Relaxed structures from a DFT study of a free-standing (011) film of 6 cation layers cut from polar orthorhombic (Pca21) Hf0.5Zr0.5O2; polar axis c, Hf and Zr in alternate planes, 1×2 cell, with 1 × (O²⁻ added on the positive face and O²⁻ taken off on the negative face) per 75 Å² cell

They can include metastable forms, forms that only their symmetry keeps from distorting, and reference structures, such as a clean host or a free molecule. Many lattices were held, and may come from another functional. Learned potentials proposed many of the starting structures, and made any amorphous part.

A film (12 Hf, 48 O and 12 Zr atoms), relaxed in r2SCAN+rVV10:
72
Lattice="5.2481 0 0 0.0364 14.2837 0 0 0 24.4" pbc="T T F"
O 2.479 10.805 7
O 3.766 7.014 7.515
O 3.781 14.217 7.699
O 1.229 0.02 7.788
O 1.255 7.378 7.896
Hf 2.755 8.94 7.934
Zr 2.518 12.58 7.902
O 1.637 3.597 8.113
Zr 2.373 5.659 8.092
O 4.2 2.664 8.292
Hf 2.496 1.634 8.364
O 4.653 9.396 8.438
O 3.948 12.228 9.333
Zr 5.074 14.177 9.33
O 3.837 5.175 9.407
Zr 4.981 7.177 9.412
O 2.053 9.994 9.454
Hf 0.073 3.604 9.631
O 1.296 12.51 9.598
O 1.18 5.543 9.759
O 3.045 7.744 9.846
Hf 0.148 10.615 9.825
O 0.915 1.647 9.89
O 3.307 0.892 10.069
O 0.376 8.612 10.751
O 3.937 3.344 11.283
O 3.938 10.555 11.281
Hf 2.832 12.371 11.269
Hf 2.754 5.263 11.361
Zr 2.349 8.901 11.365
O 4.548 6.28 11.515
O 4.639 13.445 11.468
O 1.299 3.673 11.561
Zr 2.304 1.775 11.734
O 1.317 10.911 11.683
O 1.937 13.961 12.1
O 1.926 6.908 12.168
O 0.603 1.62 13.011
O 3.794 8.705 12.956
Hf 0.122 7.043 13.125
Zr 5.043 10.539 13.096
Zr 4.935 3.487 13.195
Hf 0.208 13.919 13.231
O 3.254 4.819 13.338
O 3.422 11.964 13.322
O 3.341 1.848 13.412
O 1.18 8.936 13.413
O 0.612 5.222 13.918
O 0.759 12.076 14.077
Hf 2.753 8.671 14.723
O 4.22 7.199 14.929
O 4.223 14.126 14.958
O 1.661 14.165 15.037
O 4.33 10.101 15.062
O 1.565 3.157 15.159
Zr 2.49 5.098 15.235
Zr 2.686 12.247 15.241
O 4.146 3.341 15.282
Hf 2.893 1.545 15.441
O 1.643 7.1 15.416
O 1.914 10.234 15.733
Hf 0.158 10.582 16.649
Zr 0.236 14.019 16.576
Hf 0.282 3.105 16.686
Zr 5.191 6.791 16.662
O 4.109 12.222 16.751
O 3.661 5.563 16.857
O 1.448 1.445 17.029
O 4.193 1.44 17.027
O 1.002 4.968 16.969
O 1.342 12.366 16.983
O 5.144 8.727 17.4

A film (12 Hf, 48 O and 12 Zr atoms), relaxed in r2SCAN+rVV10:
72
Lattice="5.2481 0 0 0.0364 14.2837 0 0 0 24.4" pbc="T T F"
O 2.532 10.795 6.977
O 3.79 7.035 7.485
O 3.843 14.192 7.667
O 1.287 0.008 7.772
O 1.281 7.389 7.861
Hf 2.772 8.946 7.907
Zr 2.569 12.56 7.906
O 1.691 3.611 8.06
Zr 2.415 5.683 8.072
O 4.249 2.692 8.197
Hf 2.563 1.633 8.29
O 4.657 9.357 8.467
O 3.972 12.231 9.343
Zr 5.131 14.135 9.308
O 3.89 5.196 9.382
Zr 5.016 7.192 9.382
O 2.047 9.944 9.432
Hf 0.126 3.62 9.542
O 1.311 12.487 9.572
O 1.212 5.562 9.728
O 0.99 1.66 9.844
Hf 0.148 10.619 9.84
O 3.063 7.658 9.895
O 3.406 0.921 9.985
O 0.399 8.554 10.753
O 3.997 3.366 11.201
Hf 2.8 5.302 11.339
O 3.926 10.543 11.266
Zr 2.364 8.906 11.362
Hf 2.799 12.385 11.369
O 1.358 3.689 11.461
O 4.606 13.418 11.534
Zr 2.44 1.833 11.598
O 4.609 6.185 11.629
O 1.281 10.903 11.627
O 1.886 14.07 11.994
O 1.952 6.872 12.253
O 3.829 8.679 12.941
O 3.842 1.546 13.06
Zr 5.06 3.529 13.09
Zr 5.02 10.668 13.11
Hf 0.143 7.111 13.175
Hf 0.167 14.212 13.23
O 1.149 1.851 13.274
O 3.23 4.623 13.349
O 1.201 9.012 13.331
O 3.223 11.783 13.355
O 0.662 12.264 13.941
O 0.604 5.2 14.012
Hf 2.733 8.811 14.669
O 4.015 13.984 14.767
Hf 2.807 1.549 15.008
O 4.022 7.096 14.957
O 4.418 9.995 15.036
O 1.311 0.074 15.105
O 4.498 2.884 15.06
Zr 2.55 5.293 15.189
O 1.503 7.249 15.266
Zr 2.462 12.459 15.281
O 1.908 3.321 15.553
O 1.849 10.339 15.685
Zr 5.238 6.855 16.616
Zr 5.088 14.18 16.636
Hf 0.236 3.481 16.653
O 4.015 5.12 16.68
Hf 0.075 10.638 16.658
O 3.899 12.136 16.713
O 3.287 0.878 16.787
O 1.099 12.465 16.922
O 1.264 5.331 16.998
O 0.446 1.696 17.423
O 5.138 8.72 17.415

A film (12 Hf, 48 O and 12 Zr atoms), relaxed in r2SCAN+rVV10:
72
Lattice="5.2481 0 0 0.0364 14.2837 0 0 0 24.5" pbc="T T F"
O 2.505 10.747 7.012
O 3.736 7.105 7.448
O 3.846 14.115 7.635
O 1.318 14.225 7.726
O 1.237 7.416 7.849
O 1.696 3.585 7.942
Zr 2.376 5.7 7.939
Zr 2.56 12.527 7.911
Hf 2.73 8.937 7.96
O 4.249 2.595 8.068
Hf 2.551 1.579 8.222
O 4.614 9.32 8.611
O 3.89 5.194 9.188
Zr 5.126 14.116 9.289
Hf 0.111 3.584 9.382
Zr 4.978 7.191 9.406
O 3.957 12.189 9.37
O 2.006 9.887 9.526
O 1.196 5.539 9.604
O 1.309 12.466 9.59
O 0.973 1.623 9.754
O 3.367 0.858 9.928
Hf 0.14 10.621 9.932
O 3.004 7.576 9.965
O 3.924 3.354 10.949
O 0.369 8.479 10.902
Hf 2.771 5.326 11.127
O 1.288 3.641 11.283
Hf 2.822 12.408 11.348
O 3.919 10.541 11.354
O 4.593 6.146 11.48
Zr 2.353 8.886 11.473
O 4.629 13.419 11.507
Zr 2.443 1.835 11.557
O 1.287 10.922 11.708
O 1.867 14.102 11.975
O 1.988 6.784 12.328
O 4.008 1.532 12.801
Zr 5.015 3.44 12.827
O 3.135 4.445 13.013
Hf 0.058 7.162 13.072
O 3.774 8.712 13.065
Zr 5.036 10.634 13.196
Hf 0.19 14.259 13.2
O 1.238 1.946 13.342
O 1.176 8.991 13.37
O 3.262 11.94 13.35
O 0.535 5.119 13.688
O 0.564 12.323 14.024
Zr 2.325 5.359 14.56
O 3.912 6.774 14.679
O 4.033 0.054 14.92
O 4.328 3.125 14.919
Hf 2.69 8.693 14.904
O 1.505 0.036 15.012
O 1.212 7.14 15.101
O 4.427 9.982 15.129
Zr 2.579 12.468 15.2
Hf 2.699 1.759 15.415
O 1.879 10.483 15.548
O 1.86 3.727 15.705
Zr 0.063 14.164 16.523
Hf 0.038 3.308 16.603
Zr 4.942 7.21 16.645
Hf 0.218 10.737 16.649
O 4.044 12.344 16.649
O 3.168 7.961 16.738
O 1.236 1.612 16.892
O 3.972 1.667 17.006
O 1.269 12.581 16.959
O 4.99 5.215 17.17
O 0.35 8.967 17.488
